Relaxed surfaces of Mg3P2 (P-3m1)

Miller indices refer to the conventional cell with roughly a = 4.2 Å, c = 6.6 Å. A slab's termination, or an adsorbate's site, needn't be the most stable one. Unless it was free, the lattice is the bulk crystal's, which may come from another functional.

A (10-11) slab (15 Mg and 10 P atoms), relaxed in r2SCAN:
25
Lattice="4.1427 0 0 2.0714 7.4586 0 0 0 28.8598" pbc="T T F"
Mg 2.071 1.444 7.324
P 4.143 0.156 7.793
P 2.071 3.804 8.344
Mg 4.143 5.634 8.35
Mg 4.143 2.576 9.117
Mg 2.071 7.248 10.301
P 4.143 5.961 10.988
Mg 2.071 3.996 11.216
P 4.143 2.1 11.602
Mg 2.071 0.845 12.283
Mg 4.143 5.464 13.455
P 2.071 4.21 14.116
Mg 4.143 2.281 14.43
P 2.071 0.353 14.743
Mg 2.071 6.557 15.405
Mg 2.071 3.717 16.577
P 4.143 2.463 17.258
Mg 2.071 0.567 17.644
P 2.071 6.061 17.871
Mg 4.143 4.773 18.558
Mg 4.143 1.987 19.743
P 2.071 0.758 20.515
Mg 2.071 6.388 20.51
P 4.143 4.407 21.067
Mg 2.071 3.119 21.536

A (10-12) slab (36 Mg and 24 P atoms), relaxed in r2SCAN:
60
Lattice="8.2854 0 0 0 9.708 0 0 0 28.8195" pbc="T T F"
P 1.968 2.144 7.428
P 6.318 2.144 7.428
Mg 4.143 3.244 7.432
Mg 0 3.686 7.371
Mg 0 0.675 7.603
P 4.143 5.138 9.168
P 0 5.36 9.244
Mg 2.01 3.803 9.503
Mg 6.276 3.803 9.503
Mg 2.226 0.718 9.581
Mg 6.06 0.718 9.581
Mg 2.206 6.922 9.773
Mg 6.079 6.922 9.773
P 0 9.045 9.752
P 4.143 8.86 9.984
P 2.095 2.475 11.649
P 6.191 2.475 11.649
Mg 0 1.113 11.75
Mg 4.143 1.02 11.945
Mg 4.143 4.346 11.909
Mg 0 4.442 11.952
Mg 0 7.79 12.01
Mg 4.143 7.724 12.221
P 2.039 6.341 12.361
P 6.247 6.341 12.361
P 0 9.582 13.978
P 4.143 9.522 14.147
Mg 2.033 8.156 14.312
Mg 6.252 8.156 14.312
Mg 2.016 1.753 14.41
Mg 6.27 1.753 14.41
Mg 2.033 5.058 14.508
Mg 6.252 5.058 14.508
P 4.143 3.692 14.672
P 0 3.632 14.841
P 2.039 6.873 16.458
P 6.247 6.873 16.458
Mg 4.143 5.489 16.598
Mg 0 5.424 16.809
Mg 4.143 2.485 16.874
Mg 0 8.772 16.867
Mg 4.143 8.867 16.911
Mg 0 2.393 17.07
P 2.095 1.03 17.171
P 6.191 1.03 17.171
P 4.143 4.354 18.835
Mg 2.206 6.292 19.046
Mg 6.079 6.292 19.046
P 0 4.168 19.068
Mg 2.226 2.787 19.238
Mg 6.06 2.787 19.238
Mg 2.01 9.411 19.317
Mg 6.276 9.411 19.317
P 0 7.854 19.575
P 4.143 8.076 19.651
Mg 0 2.831 21.216
Mg 4.143 0.261 21.388
P 1.968 1.362 21.391
P 6.318 1.362 21.391
Mg 0 9.527 21.449

A (0001) slab (6 Mg and 4 P atoms), relaxed in r2SCAN:
10
Lattice="4.1427 0 0 -2.0714 3.5877 0 0 0 25.5068" pbc="T T F"
Mg 2.071 1.196 7.289
P 0 2.392 7.907
Mg 0 0 9.498
P 2.071 1.196 11.029
Mg 0 2.392 11.805
Mg 2.071 1.196 13.701
P 0 2.392 14.478
Mg 0 0 16.009
P 2.071 1.196 17.6
Mg 0 2.392 18.218

A (20-21) slab (36 Mg and 24 P atoms), relaxed in r2SCAN:
60
Lattice="8.2854 0 0 2.0714 13.5613 0 0 0 24.6996" pbc="T T F"
Mg 4.107 9.143 7.438
Mg 8.336 9.17 7.381
Mg 2.09 13.018 7.784
P 8.383 11.635 7.922
P 4.059 11.606 7.969
P 6.238 8.078 8.094
P 2.061 7.946 8.214
Mg 6.236 10.824 8.781
Mg 2.143 2.091 9.027
Mg 6.126 2.084 9.012
Mg 2.057 10.483 9.032
Mg 4.128 6.275 9.115
Mg 8.277 6.324 9.106
P 6.188 4.56 9.515
P 2.085 4.551 9.554
P 8.279 1.037 9.707
P 4.131 0.908 9.829
Mg 8.273 3.58 10.515
Mg 4.144 3.527 10.605
Mg 6.223 8.317 10.606
Mg 4.226 12.49 10.565
Mg 8.211 12.54 10.556
Mg 2.064 8.182 10.775
P 6.223 10.813 11.396
P 2.065 10.779 11.524
P 4.188 7.161 11.602
P 8.241 7.182 11.67
Mg 4.114 1.008 12.323
Mg 8.314 0.97 12.278
Mg 6.209 5.425 12.338
Mg 2.077 5.289 12.361
Mg 4.171 9.706 12.376
Mg 8.257 9.744 12.422
P 8.33 3.532 13.03
P 4.097 3.553 13.098
P 8.292 13.496 13.175
P 4.134 13.463 13.304
Mg 6.222 2.532 13.925
Mg 2.063 2.397 14.094
Mg 4.142 7.187 14.094
Mg 2.145 11.735 14.143
Mg 6.131 11.785 14.135
Mg 8.298 7.134 14.184
P 4.154 9.806 14.87
P 8.292 9.677 14.993
P 6.2 6.163 15.145
P 2.097 6.154 15.185
Mg 4.157 4.439 15.585
Mg 8.294 4.389 15.594
Mg 6.229 0.231 15.668
Mg 2.159 8.63 15.688
Mg 6.143 8.623 15.673
Mg 4.12 13.452 15.919
P 6.224 2.768 16.486
P 2.047 2.636 16.606
P 6.298 12.669 16.731
P 1.974 12.641 16.777
Mg 8.267 11.257 16.915
Mg 8.235 1.544 17.318
Mg 4.178 1.571 17.261
